Relaxed surfaces of ScAsNa4 (I4/mmm)

Miller indices refer to the conventional cell with roughly a = 3.8 Å, c = 78.9 Å. A slab's termination, or an adsorbate's site, needn't be the most stable one. Unless it was free, the lattice is the bulk crystal's, which may come from another functional.

A (001) slab (3 As, 12 Na and 3 Sc atoms), relaxed in r2SCAN with the first 14 atoms held:
18
Lattice="3.8215 0 0 0 3.8215 0 0 0 52.4412" pbc="T T F"
Na 0 0 12.614
Na 1.911 1.911 15.201
Na 0 0 17.793
Na 1.911 1.911 20.38
Na 0 0 22.957
Na 1.911 1.911 25.544
Na 0 0 28.184
Na 1.911 1.911 30.845
As 1.911 1.911 33.727
Sc 0 0 33.963
As 0 0 36.588
Sc 1.911 1.911 36.588
Sc 0 0 39.212
As 1.911 1.911 39.449
Na 0 0 7.472
Na 1.911 1.911 10.026
Na 1.911 1.911 42.319
Na 0 0 44.897

A (001) slab (3 As, 12 Na and 3 Sc atoms), relaxed in r2SCAN with the first 14 atoms held:
18
Lattice="3.8215 0 0 0 3.8215 0 0 0 52.4942" pbc="T T F"
Na 0 0 12.614
Na 1.911 1.911 15.206
Na 0 0 17.793
Na 1.911 1.911 20.369
Na 0 0 22.957
Na 1.911 1.911 25.597
Na 0 0 28.257
As 0 0 31.139
Sc 1.911 1.911 31.376
Sc 0 0 34
As 1.911 1.911 34
Sc 1.911 1.911 36.625
As 0 0 36.861
Na 0 0 39.743
Na 0 0 7.459
Na 1.911 1.911 10.026
Na 1.911 1.911 42.371
Na 0 0 44.922

A (112) slab (12 As, 48 Na and 12 Sc atoms), relaxed in r2SCAN:
72
Lattice="5.4044 0 0 0 40.2722 0 0 0 25.5105" pbc="T T F"
Na 0 21.421 7.602
Na 2.702 24.026 7.806
Na 0 26.567 8.015
Na 2.702 29.105 8.211
Na 0 31.677 8.382
Na 2.702 34.434 8.404
As 2.702 37.281 8.412
As 0 40.068 8.543
As 2.702 2.577 8.738
Sc 0 37.505 8.731
Sc 2.702 40.053 8.797
Sc 0 2.32 9.029
Na 2.702 5.409 9.03
Na 0 8.178 9.339
Na 2.702 10.818 9.534
Na 0 13.435 9.741
Na 2.702 16.013 9.892
Na 0 18.534 10.015
Na 2.702 21.071 10.108
Na 0 23.728 10.377
Na 2.702 26.357 10.62
Na 0 28.942 10.833
Na 2.702 31.586 10.938
Na 0 34.169 11.11
Sc 2.702 37.285 11.199
As 0 37.043 11.284
Sc 0 39.9 11.389
As 2.702 39.897 11.428
Sc 2.702 2.244 11.504
As 0 2.48 11.619
Na 0 5.36 11.738
Na 2.702 7.95 11.874
Na 0 10.602 12.116
Na 2.702 13.245 12.309
Na 0 15.858 12.527
Na 2.702 18.417 12.718
Na 0 20.949 12.793
Na 2.702 23.508 12.983
Na 0 26.12 13.201
Na 2.702 28.764 13.395
Na 0 31.415 13.636
Na 2.702 34.006 13.773
As 2.702 36.885 13.892
Sc 0 37.121 14.006
As 0 39.741 14.082
Sc 2.702 39.737 14.122
As 2.702 2.322 14.226
Sc 0 2.08 14.312
Na 2.702 5.197 14.4
Na 0 7.779 14.573
Na 2.702 10.424 14.677
Na 0 13.008 14.891
Na 2.702 15.638 15.134
Na 0 18.294 15.402
Na 2.702 20.832 15.495
Na 0 23.353 15.619
Na 2.702 25.93 15.769
Na 0 28.548 15.976
Na 2.702 31.188 16.171
Na 0 33.957 16.481
Sc 2.702 37.046 16.482
Sc 0 39.585 16.714
Sc 2.702 1.861 16.779
As 0 36.789 16.772
As 2.702 39.57 16.968
As 0 2.085 17.099
Na 0 4.931 17.106
Na 2.702 7.688 17.128
Na 0 10.26 17.299
Na 2.702 12.798 17.496
Na 0 15.34 17.704
Na 2.702 17.945 17.909

A (114) slab (12 As, 48 Na and 12 Sc atoms), relaxed in r2SCAN:
72
Lattice="5.4044 0 0 2.7022 40.5433 0 0 0 25.3461" pbc="T T F"
Na 5.403 10.91 7.628
Na 2.702 31.931 7.637
Na 5.405 34.658 7.876
Na 2.702 13.47 7.988
As 5.404 37.485 8.132
Na 5.404 15.99 8.333
Sc 2.702 37.677 8.467
As 2.702 40.248 8.498
Na 2.702 18.548 8.636
Sc 5.404 40.211 8.749
As 2.702 2.457 8.928
Na 5.405 21.167 8.977
Sc 5.404 2.18 9.195
Na 2.702 23.801 9.306
Na 2.702 5.267 9.377
Na 5.405 26.423 9.56
Na 5.404 7.884 9.884
Na 2.703 28.915 9.893
Na 2.702 10.406 10.135
Na 5.405 31.525 10.135
Na 5.404 13.011 10.549
Na 2.703 34.137 10.534
Na 2.702 15.645 10.923
Sc 5.404 37.25 10.909
As 2.702 36.994 10.97
Na 5.404 18.224 11.235
Sc 2.702 39.838 11.318
As 5.404 39.834 11.358
Na 2.702 20.835 11.525
Sc 2.702 1.896 11.657
As 5.404 2.114 11.788
Na 5.405 23.492 11.853
Na 5.404 4.974 12.158
Na 2.703 26.093 12.204
Na 2.702 7.527 12.503
Na 5.405 28.624 12.525
Na 5.404 10.118 12.821
Na 2.703 31.215 12.844
Na 2.702 12.649 13.142
Na 5.404 33.768 13.188
Na 5.404 15.25 13.493
As 5.405 36.628 13.558
Sc 2.702 36.846 13.689
Na 2.702 17.907 13.821
Sc 5.404 39.447 14.028
As 2.702 39.452 13.988
Na 5.404 20.518 14.111
Sc 5.404 1.492 14.437
As 2.702 1.749 14.376
Na 2.702 23.097 14.423
Na 2.702 4.605 14.812
Na 5.405 25.732 14.797
Na 5.404 7.217 15.211
Na 2.703 28.336 15.211
Na 2.702 9.828 15.454
Na 5.405 30.859 15.462
Na 5.404 12.319 15.786
Na 2.702 14.941 16.04
Na 2.703 33.475 15.969
Sc 5.405 36.562 16.151
Na 5.404 17.575 16.369
As 2.702 36.285 16.418
Sc 2.702 39.075 16.597
Na 2.702 20.195 16.71
As 5.404 39.038 16.848
Sc 2.702 1.065 16.879
Na 5.405 22.752 17.013
As 5.404 1.257 17.214
Na 2.703 25.273 17.358
Na 5.404 4.085 17.47
Na 2.702 6.812 17.709
Na 5.405 27.832 17.718
